Relaxed crystal structures

CaNiMoO6 (P-6c2), relaxed in r2SCAN+U:
{"group": "P-6c2", "cell": {"a": 4.968, "c": 10.202}, "sites": [["Ca", "2b", 0, 0, 0.25], ["Ni", "2c", "1/3", "2/3", 0], ["Mo", "2e", "2/3", "1/3", 0], ["O", "12l", 0.0074, 0.3785, 0.1031]]}

CaNiMoO6 (P312), relaxed in r2SCAN+U:
{"group": "P312", "cell": {"a": 4.986, "c": 5.027}, "sites": [["Ca", "1b", 0, 0, 0.5], ["Ni", "1c", "1/3", "2/3", 0], ["Mo", "1e", "2/3", "1/3", 0], ["O", "6l", 0.0071, 0.3797, 0.2088]]}

CaNiMoO6 (P-1), relaxed in r2SCAN+U:
{"group": "P-1", "cell": {"a": 5.214, "b": 7.667, "c": 5.656, "alpha": 84.23, "beta": 94.69, "gamma": 91.44}, "sites": [["Ni", "1a", 0, 0, 0], ["Ni", "1b", 0, 0, 0.5], ["Ca", "2i", 0.501, 0.2887, 0.7046], ["Mo", "2i", 0.9869, 0.3396, 0.2206], ["O", "2i", 0.2097, 0.0715, 0.755], ["O", "2i", 0.8052, 0.9064, 0.7491], ["O", "2i", -0.1476, 0.2171, 0.9658], ["O", "2i", 0.8342, 0.2195, 0.4646], ["O", "2i", 0.282, 0.4238, 0.3517], ["O", "2i", 0.7951, 0.5245, 0.1315]]}

NaNiMoO5F (P-1), no spin, relaxed in r2SCAN+U:
{"group": "P-1", "cell": {"a": 4.958, "b": 8.483, "c": 5.626, "alpha": 87.58, "beta": 93.88, "gamma": 85.46}, "sites": [["Ni", "1a", 0, 0, 0], ["Ni", "1b", 0, 0, 0.5], ["Na", "2i", 0.485, 0.2627, 0.7069], ["Mo", "2i", 0.9871, 0.3347, 0.2328], ["O", "2i", 0.2289, 0.0354, 0.7608], ["F", "2i", 0.7619, 0.9719, 0.7382], ["O", "2i", -0.1112, 0.215, 0.9818], ["O", "2i", 0.8807, 0.2155, 0.4819], ["O", "2i", 0.3308, 0.3477, 0.2852], ["O", "2i", 0.8244, 0.5232, 0.2102]]}

CaNiMoO6 (P-1), relaxed in r2SCAN+U:
{"group": "P-1", "cell": {"a": 5.402, "b": 4.972, "c": 33.475, "alpha": 90.48, "beta": 88.14, "gamma": 88.54}, "sites": [["Ni", "2i", -0.0102, 0.3319, 0.0688], ["Ni", "2i", 0.4901, 0.3317, 0.0687], ["Ni", "2i", 0.7399, 0.8319, 0.0687], ["Ni", "2i", 0.2397, 0.8319, 0.0688], ["O", "2i", -0.0028, 0.6594, 0.0406], ["O", "2i", 0.4974, 0.6587, 0.0406], ["O", "2i", 0.7479, 0.1597, 0.0406], ["O", "2i", 0.2472, 0.1583, 0.0406], ["O", "2i", -0.0175, 0.006, 0.0968], ["O", "2i", 0.4815, 0.0039, 0.0969], ["O", "2i", 0.2334, 0.5037, 0.0971], ["O", "2i", 0.7318, 0.5055, 0.0968], ["Mo", "2i", 0.8101, -0.0183, 0.2041], ["Ca", "2i", 0.31, 0.4816, 0.2033], ["O", "2i", 0.9865, 0.7551, 0.1741], ["O", "2i", 0.6465, 0.2045, 0.174], ["O", "2i", 1.041, 0.1699, 0.23], ["O", "2i", 0.5683, 0.7969, 0.2299], ["Mo", "2i", 0.7941, 0.4864, 0.2828], ["Ca", "2i", 0.2933, -0.0132, 0.2866], ["O", "2i", 1.038, 0.6628, 0.2572], ["O", "2i", 0.5604, 0.3072, 0.2572], ["O", "2i", 0.9361, 0.2472, 0.3138], ["O", "2i", 0.6394, 0.7296, 0.3138], ["Mo", "2i", 0.2756, 0.4921, 0.3739], ["Ca", "2i", 0.7761, -0.008, 0.3712], ["O", "2i", 0.4283, 0.2421, 0.3437], ["O", "2i", 0.1351, 0.7384, 0.3437], ["O", "2i", 0.5098, 0.6565, 0.4009], ["O", "2i", 0.0304, 0.3312, 0.4009], ["Mo", "2i", 0.2591, -0.0028, 0.4552], ["Ca", "2i", 0.7586, 0.4973, 0.4575], ["O", "2i", 0.5029, 0.1584, 0.428], ["O", "2i", 0.0263, 0.8327, 0.428], ["O", "2i", 0.4006, 0.7523, 0.4855], ["O", "2i", 0.1053, 0.2459, 0.4855]]}

CaNiMoO6 (P-1), relaxed in r2SCAN+U:
{"group": "P-1", "cell": {"a": 5.139, "b": 5.476, "c": 32.015, "alpha": 86.86, "beta": 87.78, "gamma": 92.82}, "sites": [["Ni", "2i", 0.4757, 0.1114, 0.0378], ["Ni", "2i", 0.4799, 0.6126, 0.0374], ["Ni", "2i", 0.4337, 0.3402, 0.1124], ["Ni", "2i", 0.4404, 0.8334, 0.113], ["O", "2i", 0.3066, 0.3642, 0.0108], ["O", "2i", 0.309, 0.8612, 0.0107], ["O", "2i", 0.646, 0.3582, 0.0651], ["O", "2i", 0.6491, 0.8638, 0.0639], ["O", "2i", 0.596, 0.0842, 0.1411], ["O", "2i", 0.6266, 0.5856, 0.1343], ["O", "2i", 0.2621, 0.0855, 0.0864], ["O", "2i", 0.2663, 0.5879, 0.0857], ["O", "2i", 0.2357, 0.806, 0.1611], ["O", "2i", 0.178, 0.3229, 0.1602], ["Mo", "2i", 0.3123, 0.0857, 0.1915], ["Ca", "2i", 0.8626, 0.589, 0.1916], ["O", "2i", 0.5745, 0.2178, 0.2193], ["O", "2i", 0.0662, 0.9555, 0.2272], ["Mo", "2i", 0.3075, 0.572, 0.2819], ["Ca", "2i", 0.7952, 0.0751, 0.2804], ["O", "2i", 0.5486, 0.7249, 0.2475], ["O", "2i", 0.0694, 0.4335, 0.2512], ["O", "2i", 0.4559, 0.3263, 0.3098], ["O", "2i", 0.1494, 0.7939, 0.3114], ["Mo", "2i", 0.7862, 0.5434, 0.3658], ["Ca", "2i", 0.2835, 0.0435, 0.3684], ["O", "2i", 0.9466, 0.3141, 0.3382], ["O", "2i", 0.6404, 0.7864, 0.3367], ["O", "2i", 0.0188, 0.6797, 0.3979], ["O", "2i", 0.5323, 0.3894, 0.3974], ["Mo", "2i", 0.7607, 0.0137, 0.4582], ["Ca", "2i", 0.2617, 0.5148, 0.4556], ["O", "2i", 0.0128, 0.1699, 0.4265], ["O", "2i", 0.5255, 0.8796, 0.4262], ["O", "2i", 0.9065, 0.7684, 0.4865], ["O", "2i", 0.6001, 0.2401, 0.4865]]}

CaNiMoO6 (P-1), relaxed in r2SCAN+U:
{"group": "P-1", "cell": {"a": 4.964, "b": 5.025, "c": 8.717, "alpha": 88.36, "beta": 101.71, "gamma": 90.43}, "sites": [["Ni", "1a", 0, 0, 0], ["Ni", "1e", 0.5, 0.5, 0], ["Ca", "2i", 0.4325, 0.7624, 0.3055], ["Mo", "2i", 0.9474, 0.2544, 0.3602], ["O", "2i", 0.1094, 0.5914, 0.0403], ["O", "2i", 0.6005, 0.903, 0.0449], ["O", "2i", 0.0985, 0.072, 0.2292], ["O", "2i", 0.689, 0.4344, 0.2306], ["O", "2i", 0.2156, 0.4797, 0.4489], ["O", "2i", 0.7477, 0.0239, 0.4557]]}

CaNiMoO6 (P212121), relaxed in r2SCAN+U:
{"group": "P2_12_12_1", "cell": {"a": 7.439, "b": 6.323, "c": 9.448}, "sites": [["Ca", "4a", 0.5705, 0.7895, 0.1016], ["Ni", "4a", 1.0073, 0.0023, 0.26], ["Mo", "4a", 0.3427, 0.3154, 0.0472], ["O", "4a", 0.176, 0.2468, 0.1813], ["O", "4a", 0.5297, 0.4124, 0.1428], ["O", "4a", 0.3025, 0.4448, 0.8834], ["O", "4a", 0.4126, 0.0657, 0.9828], ["O", "4a", 0.9122, 0.2548, 0.3565], ["O", "4a", 0.7365, 0.1847, 0.4069]]}

CaNiMoO6 (Pc), relaxed in r2SCAN+U:
{"group": "Pc", "cell": {"a": 5.071, "b": 32.969, "c": 5.04, "beta": 90.31}, "sites": [["Ni", "2a", 0.5008, 0.0356, -0.0026], ["Ni", "2a", 0.0017, 0.0354, 0.4974], ["Ni", "2a", -0.0034, 0.1042, -0.007], ["Ni", "2a", 0.5, 0.104, 0.5], ["O", "2a", 0.0886, 0.0228, 0.0859], ["O", "2a", 0.5888, 0.0226, 0.4092], ["O", "2a", 0.9126, 0.047, 0.9094], ["O", "2a", 0.4148, 0.0468, 0.5848], ["O", "2a", 0.9196, 0.0938, 0.4174], ["O", "2a", 0.4137, 0.0941, 0.0817], ["O", "2a", 0.0979, 0.1172, 0.5978], ["O", "2a", 0.5814, 0.1193, 0.9033], ["Mo", "2a", 0.8266, 0.1923, 0.2693], ["Ca", "2a", 0.3332, 0.1883, 0.7738], ["O", "2a", 0.0569, 0.1624, 0.0942], ["O", "2a", 0.5817, 0.1628, 0.4251], ["O", "2a", 0.9954, 0.2193, 0.5228], ["O", "2a", 0.6618, 0.2217, 0.024], ["Mo", "2a", 0.3322, 0.2779, 0.2701], ["Ca", "2a", 0.832, 0.2788, 0.7704], ["O", "2a", 0.4921, 0.2486, 0.5181], ["O", "2a", 0.1671, 0.2482, 0.0277], ["O", "2a", 0.5744, 0.308, 0.1124], ["O", "2a", 0.0878, 0.3077, 0.4267], ["Mo", "2a", 0.3319, 0.3667, 0.77], ["Ca", "2a", 0.8318, 0.367, 0.2699], ["O", "2a", 0.5798, 0.3375, 0.6137], ["O", "2a", 0.0835, 0.3375, 0.9257], ["O", "2a", 0.4866, 0.3966, 0.0175], ["O", "2a", 0.1771, 0.3965, 0.5223], ["Mo", "2a", 0.8318, 0.456, 0.77], ["Ca", "2a", 0.3318, 0.4557, 0.27], ["O", "2a", 0.9868, 0.4261, 0.0174], ["O", "2a", 0.6769, 0.4262, 0.5224], ["O", "2a", 0.0789, 0.4854, 0.6135], ["O", "2a", 0.5849, 0.4854, 0.9265]]}

CaNiMoO6 (P-1), relaxed in r2SCAN+U:
{"group": "P-1", "cell": {"a": 5.11, "b": 5.026, "c": 33.108, "alpha": 90.33, "beta": 95.93, "gamma": 90.45}, "sites": [["Ni", "2i", 0.825, 1.0025, 0.0352], ["Ni", "2i", 0.3249, 0.5028, 0.0353], ["Ni", "2i", 0.4646, 1.0033, 0.1037], ["Ni", "2i", 0.9686, 0.5076, 0.1034], ["O", "2i", 0.7214, 0.4108, 0.0247], ["O", "2i", 0.2222, 0.0928, 0.0244], ["O", "2i", 0.9256, 0.594, 0.0447], ["O", "2i", 0.4229, 0.9138, 0.0449], ["O", "2i", 0.3751, 0.4196, 0.095], ["O", "2i", 0.8688, 0.0926, 0.0948], ["O", "2i", 0.5779, 0.6059, 0.1152], ["O", "2i", 0.0619, 0.9134, 0.1173], ["Mo", "2i", 0.3013, 0.2369, 0.1919], ["Ca", "2i", 0.7933, 0.733, 0.1889], ["O", "2i", 0.5346, 0.0841, 0.1634], ["O", "2i", 0.0564, 0.4171, 0.1625], ["O", "2i", 0.482, 0.4842, 0.2217], ["O", "2i", 0.151, -0.0155, 0.219], ["Mo", "2i", 0.8516, 0.2406, 0.2785], ["Ca", "2i", 0.3521, 0.7401, 0.2789], ["O", "2i", -0.0057, 0.4823, 0.2486], ["O", "2i", 0.6741, -0.0092, 0.249], ["O", "2i", 0.1156, 0.0844, 0.308], ["O", "2i", 0.6296, 0.4002, 0.3084], ["Mo", "2i", 0.9107, 0.7442, 0.3666], ["Ca", "2i", 0.4113, 0.2444, 0.3672], ["O", "2i", 0.1387, 0.5866, 0.3375], ["O", "2i", 0.6445, 0.9003, 0.3375], ["O", "2i", 0.0846, -0.0067, 0.3966], ["O", "2i", 0.7771, 0.498, 0.3966], ["Mo", "2i", 0.4708, 0.7482, 0.4563], ["Ca", "2i", 0.9704, 0.2481, 0.4557], ["O", "2i", 0.6046, -0.0056, 0.4263], ["O", "2i", 0.2967, 0.4994, 0.4263], ["O", "2i", 0.7364, 0.592, 0.4855], ["O", "2i", 0.2442, 0.9067, 0.4855]]}

CaNiMoO6 (P-1), relaxed in r2SCAN+U:
{"group": "P-1", "cell": {"a": 5.071, "b": 4.946, "c": 8.916, "alpha": 104.48, "beta": 84.38, "gamma": 91.35}, "sites": [["Ni", "1a", 0, 0, 0], ["Ni", "1e", 0.5, 0.5, 0], ["Ca", "2i", 0.2806, 0.9223, 0.3194], ["Mo", "2i", 0.7696, 0.4262, 0.338], ["O", "2i", 0.086, 0.6132, 0.0424], ["O", "2i", 0.5741, 0.9312, 0.0484], ["O", "2i", 0.0155, 0.195, 0.2242], ["O", "2i", 0.5436, 0.532, 0.2249], ["O", "2i", 0.9304, 0.7249, 0.4433], ["O", "2i", 0.5842, 0.2292, 0.4522]]}

CaNiMoO6 (P-1), relaxed in r2SCAN+U:
{"group": "P-1", "cell": {"a": 5.144, "b": 5.266, "c": 16.062, "alpha": 84.77, "beta": 86.12, "gamma": 90.69}, "sites": [["Ca", "2i", 0.0168, 0.2755, 0.4104], ["Ca", "2i", 0.4504, 0.6883, 0.7681], ["Ni", "2i", 0.0456, 0.1775, 0.0576], ["Ni", "2i", 0.4646, 0.106, 0.9156], ["Mo", "2i", 0.081, 0.8344, 0.2252], ["Mo", "2i", 0.4815, 0.224, 0.5892], ["O", "2i", 0.0968, 0.4269, 0.7201], ["O", "2i", 0.132, 0.5323, 0.9033], ["O", "2i", 0.1691, 0.0188, 0.8396], ["O", "2i", 0.1928, 0.0361, 0.298], ["O", "2i", 0.2438, 0.3884, 0.5308], ["O", "2i", 0.2269, 0.9091, 0.0087], ["O", "2i", 0.2567, 0.3997, 0.9618], ["O", "2i", 0.2633, 0.907, 0.4729], ["O", "2i", 0.3168, 0.9672, 0.6514], ["O", "2i", 0.3075, 0.1536, 0.1325], ["O", "2i", 0.3469, 0.6728, 0.1776], ["O", "2i", 0.3843, 0.5415, 0.3529]]}

CaNiMoO6 (P-1), relaxed in r2SCAN+U:
{"group": "P-1", "cell": {"a": 5.11, "b": 5.292, "c": 31.961, "alpha": 84.83, "beta": 85.61, "gamma": 90.2}, "sites": [["Ni", "2i", 0.6369, 0.7765, 0.0976], ["Ni", "2i", 0.5421, 0.408, 0.0421], ["Ni", "2i", 0.0496, 0.694, 0.0272], ["Ni", "2i", 0.1277, 0.4897, 0.1116], ["O", "2i", 0.7238, 0.1163, 0.021], ["O", "2i", 0.4729, 0.0756, 0.1173], ["O", "2i", 0.8596, 0.9884, 0.0501], ["O", "2i", 0.3379, 0.2015, 0.0876], ["O", "2i", 0.8231, 0.5017, 0.0735], ["O", "2i", 0.3549, 0.6844, 0.0651], ["O", "2i", 0.9021, 0.7462, 0.1355], ["O", "2i", 0.2561, 0.4087, 0.0055], ["Mo", "2i", 0.6736, 0.4312, 0.1819], ["Ca", "2i", 0.1466, 0.9084, 0.1847], ["O", "2i", 0.4234, 0.5805, 0.1495], ["O", "2i", 0.945, 0.2701, 0.1579], ["O", "2i", 0.4961, 0.1703, 0.2091], ["O", "2i", 0.7842, 0.6316, 0.2184], ["Mo", "2i", 0.1067, 0.3733, 0.2748], ["Ca", "2i", 0.606, 0.873, 0.275], ["O", "2i", 0.2736, 0.6294, 0.2439], ["O", "2i", 0.9751, 0.1388, 0.2458], ["O", "2i", 0.3452, 0.2112, 0.3044], ["O", "2i", 0.8493, 0.506, 0.3061], ["Mo", "2i", 0.0642, 0.8233, 0.3656], ["Ca", "2i", 0.565, 0.3242, 0.3649], ["O", "2i", 0.8356, 0.9903, 0.3348], ["O", "2i", 0.3239, 0.6927, 0.3346], ["O", "2i", 0.8941, 0.566, 0.3957], ["O", "2i", 0.2058, 0.0491, 0.3954], ["Mo", "2i", 0.5219, 0.7748, 0.4545], ["Ca", "2i", 0.0216, 0.2746, 0.4551], ["O", "2i", 0.6919, 0.0326, 0.4245], ["O", "2i", 0.3803, 0.5505, 0.4244], ["O", "2i", 0.7513, 0.6087, 0.4854], ["O", "2i", 0.2625, 0.9072, 0.4853]]}
